Relaxed structures from a DFT study of the N-terminated rock-salt TaN(111) / hcp Ru(0001) junction

They can include metastable forms and reference structures, such as a clean host or a free molecule. Learned potentials proposed many of the starting structures, and made any amorphous part.

The stack (12 N, 20 Ru and 12 Ta atoms), relaxed in r2SCAN under constraints:
44
Lattice="5.3967 0 0 -2.6984 4.6737 0 0 0 33" pbc="T T F"
Ta 1.799 0 6.5
Ta -0.899 1.558 6.5
Ta 1.799 3.116 6.5
N 3.598 0 7.765
N 0.899 1.558 7.765
N -1.799 3.116 7.765
Ta 0 0 9.03
Ta 2.698 1.558 9.03
Ta 0 3.116 9.03
N -0.713 1.545 10.319
N 1.725 3.181 10.272
N -0.952 4.625 10.252
Ta 3.561 3.016 11.53
Ta 3.537 0.123 11.568
Ta 1.075 1.555 11.669
N 5.366 0.038 12.749
N -0.003 3.072 12.766
N 3.059 1.596 13.049
Ta 1.82 0.054 13.934
Ta 1.831 3.112 14.002
Ta 4.462 1.598 14.77
N 1.023 1.559 15.133
N -1.856 3.311 15.195
N 0.84 4.55 15.156
Ru 3.292 0.68 17.101
Ru 0.594 0.919 17.133
Ru -0.957 3.146 17.123
Ru 1.885 3.145 17.2
Ru 1.872 0.035 19.244
Ru 4.587 0.042 19.208
Ru 0.514 2.38 19.211
Ru 3.225 2.351 19.211
Ru 0.524 0.817 21.369
Ru 3.228 0.806 21.363
Ru -0.828 3.145 21.365
Ru 1.873 3.147 21.372
Ru 1.874 0.033 23.496
Ru 4.572 0.033 23.496
Ru 0.524 2.369 23.496
Ru 3.223 2.369 23.496
Ru 0.524 0.812 25.63
Ru 3.223 0.812 25.63
Ru -0.825 3.148 25.63
Ru 1.874 3.148 25.63

The stack (12 N, 20 Ru and 12 Ta atoms), relaxed in r2SCAN under constraints:
44
Lattice="5.3967 0 0 -2.6984 4.6737 0 0 0 33" pbc="T T F"
Ta 1.799 0 6.5
Ta -0.899 1.558 6.5
Ta 1.799 3.116 6.5
N 3.598 0 7.765
N 0.899 1.558 7.765
N -1.799 3.116 7.765
Ta 0 0 9.03
Ta 2.698 1.558 9.03
Ta 0 3.116 9.03
N 1.722 0.07 10.276
N 4.441 1.503 10.259
N 1.99 3.105 10.317
Ta 0.853 4.561 11.532
Ta 0.834 1.693 11.569
Ta -1.631 3.113 11.672
N 2.67 1.581 12.741
N 2.697 4.648 12.757
N 0.372 3.151 13.07
Ta -0.887 1.615 13.941
Ta -0.872 4.666 14.007
Ta 1.748 3.157 14.806
N -1.688 3.115 15.133
N 3.527 0.203 15.212
N 0.828 1.427 15.165
Ru 4.457 0.031 17.141
Ru 0.608 2.234 17.113
Ru 3.307 2.479 17.148
Ru 1.907 0.03 17.212
Ru 1.907 1.602 19.221
Ru -2.166 3.943 19.223
Ru 0.543 3.911 19.226
Ru -0.81 1.597 19.262
Ru 1.892 0.035 21.386
Ru 4.588 0.032 21.379
Ru 0.549 2.367 21.377
Ru 3.24 2.379 21.384
Ru -0.805 1.594 23.51
Ru 1.893 1.594 23.51
Ru -2.154 3.931 23.51
Ru 0.544 3.931 23.51
Ru 1.893 0.037 25.644
Ru 4.592 0.037 25.644
Ru 0.544 2.373 25.644
Ru 3.243 2.373 25.644

The stack (12 N, 20 Ru and 12 Ta atoms), relaxed in r2SCAN under constraints:
44
Lattice="5.3967 0 0 -2.6984 4.6737 0 0 0 33" pbc="T T F"
Ta 1.799 0 6.5
Ta -0.899 1.558 6.5
Ta 1.799 3.116 6.5
N 3.598 0 7.765
N 0.899 1.558 7.765
N -1.799 3.116 7.765
Ta 0 0 9.03
Ta 2.698 1.558 9.03
Ta 0 3.116 9.03
N -0.929 1.661 10.214
N 1.815 2.971 10.317
N -0.886 4.663 10.292
Ta 1.024 4.659 11.447
Ta 0.765 1.434 11.624
Ta -1.763 3.096 11.696
N 2.618 1.517 12.747
N 0.207 3.149 12.834
N 2.577 4.465 12.947
Ta 4.479 1.555 13.923
Ta -0.922 4.634 14.011
Ta 1.748 3.153 14.573
N 0.836 1.481 15.085
N -1.728 3.059 15.122
N 3.5 0.091 15.231
Ru 0.675 2.172 17.073
Ru 3.413 2.362 17.081
Ru -0.635 4.603 17.119
Ru 1.952 4.622 17.085
Ru 0.673 0.683 19.16
Ru 3.369 0.731 19.169
Ru -0.656 3.042 19.159
Ru 2.019 3.046 19.15
Ru 0.68 2.264 21.302
Ru 3.378 2.275 21.304
Ru -0.671 4.604 21.314
Ru 2.025 4.606 21.302
Ru 0.677 0.708 23.438
Ru 3.375 0.708 23.438
Ru -0.672 3.045 23.438
Ru 2.026 3.045 23.438
Ru 0.677 2.266 25.571
Ru 3.375 2.266 25.571
Ru -0.672 4.603 25.571
Ru 2.026 4.603 25.571

One of the parted halves (12 N and 12 Ta atoms), relaxed in r2SCAN with the first 9 atoms held:
24
Lattice="5.3967 0 0 -2.6984 4.6737 0 0 0 33" pbc="T T F"
Ta 1.799 0 6.5
Ta -0.899 1.558 6.5
Ta 1.799 3.116 6.5
N 3.598 0 7.765
N 0.899 1.558 7.765
N -1.799 3.116 7.765
Ta 0 0 9.03
Ta 2.698 1.558 9.03
Ta 0 3.116 9.03
N 1.781 3.094 10.179
N 4.401 1.624 10.313
N -0.779 4.623 10.314
Ta 0.898 1.54 11.447
Ta 3.459 3.211 11.6
Ta 1.061 4.597 11.618
N 2.747 1.497 12.794
N -0.074 3.12 12.789
N 0.143 0.222 12.923
Ta 1.868 3.245 13.952
Ta 1.834 0.127 14.339
Ta -0.81 1.657 14.332
N 3.652 0.073 15.066
N 0.96 1.664 15.138
N -1.76 3.195 15.07

One of the parted halves (20 Ru atoms), relaxed in r2SCAN with the first 8 atoms held:
20
Lattice="5.3967 0 0 -2.6984 4.6737 0 0 0 33" pbc="T T F"
Ru -0.803 1.597 23.497
Ru 1.896 1.597 23.497
Ru -2.152 3.934 23.497
Ru 0.547 3.934 23.497
Ru 1.896 0.039 25.631
Ru 4.594 0.039 25.631
Ru 0.547 2.376 25.631
Ru 3.245 2.376 25.631
Ru 1.897 0.037 17.158
Ru 4.595 0.036 17.158
Ru 0.548 2.375 17.158
Ru 3.245 2.375 17.157
Ru -0.802 1.597 19.213
Ru 1.896 1.597 19.212
Ru -2.151 3.934 19.212
Ru 0.548 3.934 19.211
Ru 1.897 0.034 21.363
Ru 4.594 0.034 21.363
Ru 0.547 2.371 21.363
Ru 3.245 2.371 21.363
